Relaxed structures: Fm-3m KF(100) on Pm-3m SrMnO3(100)

2 cells of KF(100) on 1 of SrMnO3(100), with [010] along [011]; the film is strained by +1.5% and +1.5% in the plane and −0.3% along its normal. The learned potential PET-MAD placed the film on the substrate, for up to three pairs of terminations. DFT then relaxed up to 6 Å on each side of the interface, with the rest of the substrate held and the rest of the film rigid, and the same atoms of each slab alone.

The interface (14 F, 14 K, 12 Mn, 36 O and 12 Sr atoms), relaxed in r2SCAN+rVV10:
88
Lattice="5.358 0 0 0 5.358 0 0 0 51.84" pbc="T T F"
O 2.679 2.677 6.591
O 0.002 5.356 6.591
Sr 2.681 0.001 6.726
Sr 0.004 2.681 6.726
O 1.341 1.337 8.5
O 4.02 1.339 8.499
Mn 2.68 2.678 8.464
O 1.339 4.015 8.5
O 4.018 4.019 8.5
Mn 0.001 5.357 8.464
Sr 2.678 0.001 10.41
O 5.357 0 10.392
O 2.679 2.679 10.392
Sr 5.357 2.68 10.409
Mn 0 0 12.294
O 1.339 1.339 12.294
O 4.019 1.339 12.294
Mn 2.679 2.679 12.294
O 1.339 4.019 12.294
O 4.019 4.019 12.294
O 0 0 14.189
Sr 2.679 0 14.189
Sr 0 2.679 14.189
O 2.679 2.679 14.189
Mn 0 0 16.083
O 1.339 1.339 16.083
O 4.019 1.339 16.083
Mn 2.679 2.679 16.083
O 1.339 4.019 16.083
O 4.019 4.019 16.083
O 0 0 17.977
Sr 2.679 0 17.977
Sr 0 2.679 17.977
O 2.679 2.679 17.977
Mn 0 0 19.872
O 1.339 1.339 19.872
O 4.019 1.339 19.872
Mn 2.679 2.679 19.872
O 1.339 4.019 19.872
O 4.019 4.019 19.872
O 0 0 21.766
Sr 2.679 0 21.766
Sr 0 2.679 21.766
O 2.679 2.679 21.766
Mn 0 0 23.656
O 1.342 1.337 23.658
O 4.021 1.341 23.658
Mn 2.679 2.679 23.656
O 1.337 4.016 23.658
O 4.016 4.021 23.658
O 0.001 0 25.557
Sr 2.679 0 25.595
Sr 0 2.679 25.595
O 2.679 2.679 25.557
O 1.34 1.34 27.435
O 4.019 1.339 27.435
Mn 2.679 2.678 27.408
O 1.341 4.018 27.435
O 4.02 4.018 27.435
Mn 0 5.357 27.408
K 0.001 2.677 29.391
F 2.68 2.678 29.39
F 0.001 5.357 29.39
K 2.68 5.356 29.391
F 0.007 2.653 32.079
K 2.686 2.654 32.065
K 0.008 5.332 32.066
F 2.686 5.332 32.079
K 0.01 2.648 34.695
F 2.689 2.648 34.695
F 0.01 5.327 34.695
K 2.689 5.327 34.695
F 0.01 2.648 37.325
K 2.689 2.648 37.325
K 0.01 5.327 37.325
F 2.689 5.327 37.325
K 0.01 2.648 39.955
F 2.689 2.648 39.955
F 0.01 5.327 39.955
K 2.689 5.327 39.955
F 0.009 2.651 42.599
K 2.698 2.656 42.587
K 0.019 5.335 42.587
F 2.688 5.33 42.599
K 0.009 2.648 45.219
F 2.687 2.646 45.198
F 0.008 5.325 45.198
K 2.688 5.327 45.219

The strained slab of Fm-3m KF(100) alone (14 F and 14 K atoms), relaxed in r2SCAN+rVV10:
28
Lattice="5.358 0 0 0 5.358 0 0 0 28.8" pbc="T T F"
K 0.011 2.643 6.505
F 2.69 2.643 6.523
F 0.011 5.322 6.523
K 2.69 5.322 6.505
F 0.01 2.643 9.132
K 2.691 2.643 9.141
K 0.011 5.322 9.141
F 2.689 5.322 9.132
K 0.012 2.643 11.77
F 2.691 2.643 11.77
F 0.012 5.322 11.77
K 2.691 5.322 11.77
F 0.012 2.643 14.4
K 2.691 2.643 14.4
K 0.012 5.322 14.4
F 2.691 5.322 14.4
K 0.012 2.643 17.03
F 2.691 2.643 17.03
F 0.012 5.322 17.03
K 2.691 5.322 17.03
F 0.011 2.646 19.674
K 2.7 2.651 19.663
K 0.021 5.33 19.663
F 2.69 5.325 19.674
K 0.011 2.643 22.295
F 2.689 2.641 22.274
F 0.01 5.32 22.274
K 2.69 5.322 22.295

The interface (14 F, 14 K, 12 Mn, 36 O and 12 Sr atoms), relaxed in r2SCAN+rVV10:
88
Lattice="5.358 0 0 0 5.358 0 0 0 53.76" pbc="T T F"
O 1.342 1.335 7.274
O 4.02 1.34 7.275
Mn 2.681 2.678 7.342
O 1.341 4.014 7.274
O 4.022 4.018 7.273
Mn 0.002 5.356 7.342
Sr 2.68 0.001 9.118
Sr 0.002 2.678 9.118
O 2.679 2.678 9.192
O 0.001 5.356 9.192
O 1.342 1.337 11.087
O 4.02 1.339 11.087
Mn 2.679 2.678 11.092
O 1.337 4.015 11.087
O 4.017 4.02 11.088
Mn 0.001 5.356 11.092
O 0 0 12.989
Sr 2.679 0 12.989
Sr 0 2.679 12.989
O 2.679 2.679 12.989
Mn 0 0 14.883
O 1.339 1.339 14.883
O 4.019 1.339 14.883
Mn 2.679 2.679 14.883
O 1.339 4.019 14.883
O 4.019 4.019 14.883
O 0 0 16.777
Sr 2.679 0 16.777
Sr 0 2.679 16.777
O 2.679 2.679 16.777
Mn 0 0 18.672
O 1.339 1.339 18.672
O 4.019 1.339 18.672
Mn 2.679 2.679 18.672
O 1.339 4.019 18.672
O 4.019 4.019 18.672
O 0 0 20.566
Sr 2.679 0 20.566
Sr 0 2.679 20.566
O 2.679 2.679 20.566
Mn 0 0 22.46
O 1.339 1.339 22.46
O 4.019 1.339 22.46
Mn 2.679 2.679 22.46
O 1.339 4.019 22.46
O 4.019 4.019 22.46
O 0 0 24.347
Sr 2.679 0 24.321
Sr 0 2.68 24.321
O 2.679 2.68 24.347
Mn 5.357 0.002 26.283
O 1.338 1.341 26.266
O 4.018 1.341 26.266
Mn 2.678 2.68 26.283
O 1.339 4.02 26.266
O 4.018 4.02 26.266
Sr 2.677 0.002 28.012
Sr 5.356 2.681 28.012
O 5.357 0.002 28.165
O 2.678 2.68 28.165
F 2.674 0.006 30.615
F 5.352 2.685 30.615
K 5.353 0.007 30.708
K 2.673 2.685 30.708
F 0 0.018 33.334
K 2.679 0.017 33.309
K 0 2.696 33.309
F 2.678 2.696 33.334
K 0 0.017 35.946
F 2.679 0.017 35.946
F 0 2.696 35.946
K 2.679 2.696 35.946
F 0 0.017 38.576
K 2.679 0.017 38.576
K 0 2.696 38.576
F 2.679 2.696 38.576
K 0 0.017 41.206
F 2.679 0.017 41.206
F 0 2.696 41.206
K 2.679 2.696 41.206
K 2.689 0.025 43.839
K 0.01 2.704 43.839
F 5.357 0.02 43.851
F 2.678 2.699 43.851
F 2.677 0.015 46.45
F 5.356 2.694 46.45
K -0.001 0.017 46.471
K 2.679 2.696 46.471
